Relaxed structures from a DFT study of the etch step (*O)3Si(OH) + HCl(g) → (*O)2SiCl(OH) + *OH (HCl breaking the Si-O back bond) on amorphous SiO2 with 4.1 OH per nm²

They can include metastable forms and reference structures, such as a clean host or a free molecule. Learned potentials proposed many of the starting structures, and made any amorphous part.

A slab (ClH13O60Si29), relaxed in r2SCAN+rVV10 with the first 34 atoms held:
103
Lattice="12.0481 0 0 -0.1842 12.0409 0 0 0 25" pbc="T T F"
H 6.495 8.504 6
H 1.397 2.37 6.221
H 5.891 4.253 6.189
H 11.44 11.547 6.235
O 0.269 11.591 6.618
O 0.771 2.226 6.933
O 8.161 3.645 7.092
H 10.633 4.226 7.212
Si 6.606 3.958 7.436
Si 6.571 8.685 7.449
Si 0.771 0.764 7.654
O 7.192 10.182 7.744
H 2.94 4.14 7.884
Si 9.444 3.98 8.027
O 5.941 2.668 8.148
O 7.549 7.546 8.092
O 5.076 8.57 8.086
O 2.237 0.405 8.21
O 6.488 5.182 8.481
O 9.145 0.083 8.704
O 11.695 0.874 8.784
O 9.067 5.368 8.81
O 3.884 10.753 8.875
O 9.703 2.679 8.951
Si 7.654 6.183 8.968
Si 7.948 10.878 9.001
Si 3.326 0.06 9.347
Si 10.2 1.178 9.301
Si 4.285 9.267 9.312
O 8.806 9.659 9.647
O 2.968 8.441 9.835
O 6.863 11.426 10.101
O 5.329 9.28 10.562
O 2.308 11.819 10.685
Si 3.029 4.304 9.327
O 3.046 5.901 9.444
O 4.471 1.164 9.66
Si 5.371 2.511 9.671
O 4.387 3.742 9.991
O 1.81 3.632 10.166
O 7.32 6.418 10.536
Si 2.866 7.017 10.567
O 6.532 2.621 10.81
O 10.355 1.095 10.901
Si 9.201 9.47 11.213
O 1.423 6.741 11.265
O 11.727 3.28 11.545
O 10.692 9.986 11.487
O 4.138 7.032 11.582
Si 1.29 3.306 11.661
O 9.004 7.956 11.71
Si 7.113 11.49 11.706
O 9.045 3.181 11.775
Si 10.45 2.36 11.917
Si 4.965 8.407 11.914
O 7.972 0.862 12.034
Si 7.612 2.434 12.013
Si 7.657 7.082 11.965
Si 2.012 0.279 12.143
O 8.186 10.361 12.1
O 1.949 1.919 12.215
O 0.334 11.785 12.365
O 6.412 8.003 12.486
O 1.68 4.553 12.689
Si 1.173 6.128 12.747
O 5.872 11.325 12.729
O 3.969 9.263 12.847
Si 11.432 10.568 12.8
O 7.936 6.052 13.171
O 11.712 6.147 13.345
O 0.247 9.314 13.344
O 2.768 11.628 13.269
O 10.734 1.826 13.405
O 7.137 2.762 13.522
O 1.968 7.175 13.707
O 10.361 11.209 13.855
Si 3.378 10.283 13.96
Si 1.179 8.461 14.366
Si 5.965 11.283 14.383
Si 10.321 0.674 14.469
H 1.828 3.825 14.467
H 8.035 10.43 14.539
Si 8.232 6.479 14.727
O 9.699 7.204 14.74
O 8.774 0.96 14.818
Si 11.188 6.62 14.838
Si 7.404 1.86 14.879
O 2.292 9.499 14.881
O 7.142 10.263 14.862
O 4.582 10.684 14.937
O 6.25 0.733 14.952
H 7.041 8.368 15.137
O 7.105 7.424 15.352
O 0.153 7.767 15.414
O 8.345 5.134 15.637
Cl 1.728 3.503 15.722
O 11.288 0.715 15.76
O 11.108 5.337 15.836
H 9.25 4.964 15.948
H 11.898 4.79 15.957
H 7.543 3.719 16.063
O 7.336 2.771 16.183
H 11.368 1.524 16.268

A slab (ClH13O60Si29), relaxed in r2SCAN+rVV10 with the first 34 atoms held:
103
Lattice="12.0481 0 0 -0.1842 12.0409 0 0 0 25" pbc="T T F"
H 6.495 8.504 6
H 1.397 2.37 6.221
H 5.891 4.253 6.189
H 11.44 11.547 6.235
O 0.269 11.591 6.618
O 0.771 2.226 6.933
O 8.161 3.645 7.092
H 10.633 4.226 7.212
Si 6.606 3.958 7.436
Si 6.571 8.685 7.449
Si 0.771 0.764 7.654
O 7.192 10.182 7.744
H 2.94 4.14 7.884
Si 9.444 3.98 8.027
O 5.941 2.668 8.148
O 7.549 7.546 8.092
O 5.076 8.57 8.086
O 2.237 0.405 8.21
O 6.488 5.182 8.481
O 9.145 0.083 8.704
O 11.695 0.874 8.784
O 9.067 5.368 8.81
O 3.884 10.753 8.875
O 9.703 2.679 8.951
Si 7.654 6.183 8.968
Si 7.948 10.878 9.001
Si 3.326 0.06 9.347
Si 10.2 1.178 9.301
Si 4.285 9.267 9.312
O 8.806 9.659 9.647
O 2.968 8.441 9.835
O 6.863 11.426 10.101
O 5.329 9.28 10.562
O 2.308 11.819 10.685
Si 3.027 4.301 9.326
O 3.041 5.898 9.443
O 4.472 1.164 9.66
Si 5.371 2.511 9.67
O 4.386 3.742 9.992
O 1.809 3.62 10.158
O 7.32 6.419 10.535
Si 2.864 7.016 10.564
O 6.534 2.623 10.807
O 10.355 1.096 10.902
Si 9.197 9.472 11.215
O 1.417 6.748 11.257
O 11.729 3.279 11.547
O 10.683 9.997 11.499
O 4.138 7.028 11.577
Si 1.294 3.304 11.658
O 9.002 7.958 11.711
Si 7.107 11.491 11.705
O 9.046 3.179 11.783
Si 10.453 2.359 11.919
Si 4.963 8.403 11.913
O 7.968 0.862 12.031
Si 7.61 2.434 12.012
Si 7.657 7.081 11.966
Si 2.012 0.277 12.143
O 8.179 10.36 12.103
O 1.952 1.918 12.214
O 0.335 11.785 12.37
O 6.41 7.999 12.489
O 1.693 4.558 12.668
Si 1.174 6.126 12.736
O 5.865 11.326 12.726
O 3.965 9.258 12.846
Si 11.426 10.576 12.812
O 7.939 6.047 13.167
O 11.714 6.137 13.336
O 2.767 11.622 13.268
O 10.74 1.825 13.407
O 0.231 9.315 13.358
O 7.125 2.758 13.519
O 1.965 7.176 13.697
O 10.368 11.226 13.878
Si 3.372 10.275 13.959
Si 1.171 8.453 14.365
Si 5.953 11.281 14.38
Si 10.302 0.701 14.478
H 1.939 3.852 14.475
H 8.014 10.412 14.478
Si 8.241 6.457 14.727
O 9.705 7.186 14.741
O 8.74 0.936 14.799
Si 11.193 6.594 14.835
Si 7.381 1.855 14.875
O 2.282 9.495 14.881
O 7.138 10.268 14.856
O 4.576 10.673 14.937
O 6.222 0.732 14.95
H 7.035 8.336 15.137
O 7.113 7.397 15.363
O 0.153 7.747 15.413
O 8.359 5.106 15.625
Cl 1.779 3.539 15.721
O 11.237 0.932 15.775
O 11.106 5.306 15.819
H 11.866 4.71 15.904
H 9.27 4.924 15.913
H 7.551 3.702 16.071
O 7.32 2.758 16.184
H 10.981 0.543 16.612

A slab (ClH13O60Si29), relaxed in r2SCAN+rVV10 with the first 34 atoms held:
103
Lattice="12.0481 0 0 -0.1842 12.0409 0 0 0 25" pbc="T T F"
H 6.495 8.504 6
H 1.397 2.37 6.221
H 5.891 4.253 6.189
H 11.44 11.547 6.235
O 0.269 11.591 6.618
O 0.771 2.226 6.933
O 8.161 3.645 7.092
H 10.633 4.226 7.212
Si 6.606 3.958 7.436
Si 6.571 8.685 7.449
Si 0.771 0.764 7.654
O 7.192 10.182 7.744
H 2.94 4.14 7.884
Si 9.444 3.98 8.027
O 5.941 2.668 8.148
O 7.549 7.546 8.092
O 5.076 8.57 8.086
O 2.237 0.405 8.21
O 6.488 5.182 8.481
O 9.145 0.083 8.704
O 11.695 0.874 8.784
O 9.067 5.368 8.81
O 3.884 10.753 8.875
O 9.703 2.679 8.951
Si 7.654 6.183 8.968
Si 7.948 10.878 9.001
Si 3.326 0.06 9.347
Si 10.2 1.178 9.301
Si 4.285 9.267 9.312
O 8.806 9.659 9.647
O 2.968 8.441 9.835
O 6.863 11.426 10.101
O 5.329 9.28 10.562
O 2.308 11.819 10.685
Si 3.013 4.294 9.331
O 3.006 5.89 9.463
O 4.471 1.165 9.661
Si 5.366 2.515 9.669
O 4.384 3.748 9.987
O 1.807 3.591 10.159
O 7.319 6.418 10.536
Si 2.852 7.021 10.574
O 6.531 2.625 10.808
O 10.352 1.092 10.902
Si 9.2 9.471 11.213
O 1.411 6.79 11.289
O 10.69 9.985 11.492
O 11.729 3.273 11.557
O 4.136 7.029 11.577
Si 1.297 3.307 11.673
O 9.001 7.958 11.711
Si 7.111 11.491 11.705
O 9.046 3.178 11.777
Si 10.453 2.356 11.919
Si 4.962 8.402 11.91
O 7.964 0.863 12.038
Si 7.611 2.437 12.009
Si 7.655 7.084 11.964
Si 2.016 0.28 12.144
O 8.187 10.364 12.101
O 1.948 1.912 12.22
O 0.345 11.769 12.377
O 6.409 8 12.49
O 1.691 4.569 12.649
O 5.871 11.321 12.73
Si 1.184 6.117 12.752
O 3.968 9.257 12.848
Si 11.43 10.563 12.805
O 7.939 6.054 13.171
O 2.778 11.628 13.267
O 10.725 1.811 13.406
O 11.72 6.154 13.359
O 0.226 9.297 13.36
O 7.132 2.767 13.519
O 1.973 7.168 13.727
O 10.366 11.206 13.867
Si 3.384 10.284 13.956
Si 1.19 8.461 14.357
Si 5.965 11.285 14.383
Si 10.306 0.671 14.474
H 8.037 10.44 14.539
Si 8.253 6.478 14.721
O 9.72 7.204 14.724
O 8.756 0.955 14.817
Si 11.206 6.618 14.844
Si 7.391 1.863 14.872
O 2.292 9.505 14.88
O 7.146 10.272 14.867
O 4.586 10.676 14.94
O 6.236 0.738 14.95
H 7.051 8.36 15.138
O 7.136 7.422 15.368
O 0.176 7.77 15.444
O 8.383 5.129 15.623
O 11.246 0.73 15.787
O 11.165 5.346 15.863
H 9.276 4.99 15.977
H 7.558 3.718 16.054
O 7.332 2.775 16.178
H 11.132 1.454 16.404
H 11.835 5.301 16.561
H 1.004 7.165 17.191
Cl 1.359 6.218 17.996

A slab (ClH13O60Si29), relaxed in r2SCAN+rVV10 with the first 34 atoms held:
103
Lattice="12.0481 0 0 -0.1842 12.0409 0 0 0 25" pbc="T T F"
H 6.495 8.504 6
H 1.397 2.37 6.221
H 5.891 4.253 6.189
H 11.44 11.547 6.235
O 0.269 11.591 6.618
O 0.771 2.226 6.933
O 8.161 3.645 7.092
H 10.633 4.226 7.212
Si 6.606 3.958 7.436
Si 6.571 8.685 7.449
Si 0.771 0.764 7.654
O 7.192 10.182 7.744
H 2.94 4.14 7.884
Si 9.444 3.98 8.027
O 5.941 2.668 8.148
O 7.549 7.546 8.092
O 5.076 8.57 8.086
O 2.237 0.405 8.21
O 6.488 5.182 8.481
O 9.145 0.083 8.704
O 11.695 0.874 8.784
O 9.067 5.368 8.81
O 3.884 10.753 8.875
O 9.703 2.679 8.951
Si 7.654 6.183 8.968
Si 7.948 10.878 9.001
Si 3.326 0.06 9.347
Si 10.2 1.178 9.301
Si 4.285 9.267 9.312
O 8.806 9.659 9.647
O 2.968 8.441 9.835
O 6.863 11.426 10.101
O 5.329 9.28 10.562
O 2.308 11.819 10.685
Si 2.994 4.287 9.338
O 2.932 5.878 9.501
O 4.462 1.169 9.653
Si 5.352 2.519 9.661
O 4.381 3.761 9.976
O 1.807 3.56 10.168
O 7.365 6.448 10.539
Si 2.904 7.03 10.601
O 6.511 2.602 10.797
O 10.284 1.043 10.902
Si 9.189 9.503 11.21
O 1.529 6.941 11.42
O 11.69 3.173 11.457
O 4.249 6.988 11.516
O 10.641 10.105 11.46
Si 1.241 3.276 11.664
O 9.086 7.973 11.717
Si 7.06 11.482 11.711
O 9 3.156 11.754
Si 10.4 2.322 11.899
Si 5.026 8.37 11.904
Si 7.567 2.424 12.014
Si 7.738 7.079 11.974
Si 1.996 0.265 12.145
O 7.911 0.845 12.09
O 8.109 10.315 12.107
O 1.938 1.905 12.237
H 10.793 6.729 12.222
O 11.318 5.948 12.442
O 0.314 11.797 12.39
O 6.474 7.963 12.513
O 1.483 4.58 12.638
Si 0.877 6.104 12.64
O 5.803 11.296 12.711
Si 11.324 10.658 12.819
O 3.995 9.152 12.863
O 8.134 6.018 13.105
O 2.732 11.532 13.235
O 10.673 1.867 13.408
O -0.029 9.328 13.413
O 7.046 2.796 13.496
O 10.241 11.328 13.821
H 10.458 4.593 13.9
Si 3.312 10.173 13.927
O 1.194 6.988 13.966
H 7.729 10.131 14.08
Si 5.876 11.284 14.372
Si 10.216 0.761 14.503
Si 0.83 8.488 14.498
O 9.807 4.596 14.612
Si 8.838 5.885 14.569
O 2.184 9.346 14.75
O 7.139 10.347 14.818
O 6.158 0.744 14.929
O 8.69 1.1 14.879
Si 7.28 1.917 14.874
O 9.605 7.291 14.887
O 4.496 10.644 14.918
O 7.716 5.548 15.702
O 11.188 0.793 15.788
O -0.108 8.315 15.802
H 8.761 9.746 16.034
H 7.313 3.808 16.065
H 7.182 6.251 16.075
Si 10.352 8.119 16.085
O 7.116 2.861 16.151
O 9.687 9.573 16.242
H 11.049 1.47 16.452
Cl 10.191 7.031 17.796

A slab (ClH13O60Si29), relaxed in r2SCAN+rVV10 with the first 34 atoms held:
103
Lattice="12.0481 0 0 -0.1842 12.0409 0 0 0 25" pbc="T T F"
H 6.495 8.504 6
H 1.397 2.37 6.221
H 5.891 4.253 6.189
H 11.44 11.547 6.235
O 0.269 11.591 6.618
O 0.771 2.226 6.933
O 8.161 3.645 7.092
H 10.633 4.226 7.212
Si 6.606 3.958 7.436
Si 6.571 8.685 7.449
Si 0.771 0.764 7.654
O 7.192 10.182 7.744
H 2.94 4.14 7.884
Si 9.444 3.98 8.027
O 5.941 2.668 8.148
O 7.549 7.546 8.092
O 5.076 8.57 8.086
O 2.237 0.405 8.21
O 6.488 5.182 8.481
O 9.145 0.083 8.704
O 11.695 0.874 8.784
O 9.067 5.368 8.81
O 3.884 10.753 8.875
O 9.703 2.679 8.951
Si 7.654 6.183 8.968
Si 7.948 10.878 9.001
Si 3.326 0.06 9.347
Si 10.2 1.178 9.301
Si 4.285 9.267 9.312
O 8.806 9.659 9.647
O 2.968 8.441 9.835
O 6.863 11.426 10.101
O 5.329 9.28 10.562
O 2.308 11.819 10.685
Si 2.988 4.28 9.337
O 2.91 5.87 9.508
O 4.463 1.17 9.655
Si 5.354 2.52 9.662
O 4.376 3.759 9.979
O 1.797 3.532 10.15
O 7.36 6.432 10.539
Si 2.891 7.029 10.601
O 6.52 2.618 10.791
O 10.314 1.066 10.902
Si 9.182 9.5 11.213
O 1.513 6.932 11.421
O 11.695 3.231 11.504
O 4.235 6.986 11.517
O 10.632 10.109 11.461
Si 1.27 3.27 11.665
O 9.053 7.982 11.706
Si 7.064 11.492 11.71
O 9.017 3.169 11.76
H 10.985 5.426 11.819
Si 10.415 2.328 11.917
Si 5.023 8.365 11.902
Si 7.577 2.434 12.008
Si 7.736 7.076 11.972
Si 1.989 0.252 12.145
O 7.927 0.857 12.068
O 8.108 10.328 12.111
O 1.937 1.894 12.238
O 0.3 11.804 12.376
O 6.46 7.946 12.517
O 1.583 4.576 12.611
O 11.339 5.926 12.562
Si 0.91 6.079 12.657
O 5.803 11.322 12.709
Si 11.324 10.655 12.815
O 3.997 9.154 12.861
O 8.129 6.007 13.099
O 2.713 11.515 13.24
O 10.689 1.861 13.418
O 0 9.344 13.407
O 7.05 2.798 13.489
O 10.247 11.324 13.828
Si 3.308 10.162 13.932
O 1.179 6.971 13.977
H 10.571 4.673 14.1
H 7.727 10.14 14.085
Si 5.871 11.295 14.37
Si 10.217 0.753 14.51
Si 0.824 8.483 14.496
Si 8.826 5.897 14.569
O 9.795 4.609 14.669
O 2.194 9.318 14.757
O 7.129 10.354 14.816
O 6.154 0.755 14.931
O 8.688 1.098 14.867
Si 7.282 1.921 14.872
O 9.582 7.302 14.896
O 4.491 10.652 14.914
O 7.679 5.559 15.682
O 11.176 0.791 15.804
H 6.948 6.168 15.802
O -0.121 8.319 15.793
O 7.127 2.87 16.145
H 7.332 3.816 16.056
Si 10.341 8.119 16.091
H 8.749 9.738 16.064
O 9.68 9.574 16.262
H 10.996 1.433 16.493
Cl 10.21 7.023 17.799

A slab (ClH13O60Si29), relaxed in r2SCAN+rVV10 with the first 34 atoms held:
103
Lattice="12.0481 0 0 -0.1842 12.0409 0 0 0 25" pbc="T T F"
H 6.495 8.504 6
H 1.397 2.37 6.221
H 5.891 4.253 6.189
H 11.44 11.547 6.236
O 0.269 11.59 6.618
O 0.771 2.226 6.933
O 8.161 3.645 7.092
H 10.634 4.226 7.212
Si 6.606 3.958 7.436
Si 6.571 8.685 7.449
Si 0.771 0.764 7.654
O 7.192 10.182 7.744
H 2.94 4.14 7.884
Si 9.444 3.98 8.027
O 5.941 2.668 8.148
O 7.549 7.546 8.092
O 5.076 8.57 8.086
O 2.237 0.405 8.21
O 6.488 5.182 8.481
O 9.145 0.083 8.704
O 11.695 0.874 8.784
O 9.067 5.368 8.81
O 3.884 10.753 8.875
O 9.703 2.679 8.951
Si 7.654 6.183 8.968
Si 7.948 10.878 9
Si 3.326 0.06 9.346
Si 10.2 1.178 9.301
Si 4.285 9.267 9.312
O 8.806 9.659 9.647
O 2.968 8.441 9.835
O 6.863 11.426 10.101
O 5.329 9.28 10.562
O 2.308 11.819 10.685
Si 2.982 4.284 9.34
O 2.884 5.871 9.525
O 4.456 1.174 9.655
Si 5.346 2.524 9.659
O 4.378 3.77 9.972
O 1.808 3.525 10.16
O 7.386 6.409 10.558
Si 2.898 7.034 10.614
O 6.505 2.608 10.794
O 10.288 1.056 10.908
Si 9.21 9.49 11.197
O 10.685 10.063 11.413
O 11.696 3.167 11.471
O 1.55 6.982 11.474
O 4.264 6.978 11.5
Si 1.246 3.277 11.663
O 9.101 7.959 11.694
Si 7.085 11.453 11.719
O 8.993 3.157 11.769
Si 10.399 2.337 11.908
Si 5.03 8.364 11.891
Si 7.564 2.411 12.001
Si 7.744 7.089 11.976
Si 2.002 0.269 12.142
O 7.911 0.837 12.075
O 8.162 10.321 12.09
O 1.935 1.904 12.248
H 10.754 6.712 12.321
O 11.319 5.934 12.403
O 0.324 11.781 12.395
O 6.483 7.991 12.479
O 1.5 4.588 12.615
Si 0.855 6.099 12.644
O 3.988 9.15 12.834
Si 11.345 10.619 12.775
O 5.853 11.255 12.754
O 8.123 6.141 13.229
O 2.743 11.539 13.23
O 10.657 1.864 13.431
O -0.029 9.304 13.419
O 7.042 2.763 13.491
O 10.238 11.28 13.764
Si 3.319 10.169 13.898
O 1.154 6.959 14.002
Si 10.193 0.698 14.443
Si 5.879 11.247 14.412
Si 0.856 8.477 14.492
O 2.201 9.339 14.722
O 8.662 0.995 14.839
Si 8.332 6.587 14.786
O 6.147 0.72 14.949
Si 7.276 1.874 14.853
O 9.694 7.5 14.912
O 4.483 10.618 14.912
O 7.022 10.241 14.978
H 7.936 10.502 15.141
H 6.974 8.342 15.22
O 7.086 7.394 15.402
O 8.537 5.201 15.63
O 11.107 0.607 15.789
O -0.02 8.404 15.856
H 7.523 3.747 15.969
O 7.201 2.841 16.124
Si 10.433 8.304 16.108
O 9.762 9.772 16.258
H 11.075 1.333 16.415
H 10.337 10.532 16.41
H 8.937 5.352 16.494
Cl 10.155 7.237 17.835
